Relaxed structures: Fm-3m CeO2(110) on Pm-3m LaAlO3(110)

1 cell of CeO2(110) on 1 of LaAlO3(110), with [1-10] along [001]; the film is strained by −1.5% and −1.5% in the plane and +1.6% along its normal. The learned potential PET-MAD placed the film on the substrate, for up to three pairs of terminations. DFT then relaxed up to 6 Å on each side of the interface, with the rest of the substrate held and the rest of the film rigid, and the same atoms of each slab alone.

The strained slab of Fm-3m CeO2(110) alone (10 Ce and 20 O atoms), relaxed in r2SCAN+rVV10:
30
Lattice="3.7748 0 0 0 5.3384 0 0 0 30.72" pbc="T T F"
O 3.769 1.62 6.625
O 3.767 4.183 6.624
Ce 1.883 2.903 6.752
Ce 3.768 0.235 8.465
O 1.882 1.582 8.544
O 1.881 4.226 8.543
O 3.769 1.565 10.49
Ce 1.881 2.905 10.518
O 3.768 4.244 10.489
Ce 3.769 0.237 12.437
O 1.881 1.578 12.438
O 1.881 4.234 12.437
O 3.769 1.564 14.385
Ce 1.881 2.906 14.386
O 3.768 4.247 14.386
Ce 3.769 0.237 16.334
O 1.881 1.578 16.334
O 1.881 4.234 16.333
O 3.769 1.564 18.282
Ce 1.881 2.906 18.282
O 3.768 4.247 18.283
Ce 3.769 0.236 20.181
O 1.881 1.573 20.222
O 1.881 4.233 20.221
O 3.769 1.556 22.165
O 3.77 4.251 22.164
Ce 1.882 2.903 22.262
Ce 3.77 0.232 23.953
O 1.875 1.508 24.075
O 1.881 4.282 24.076
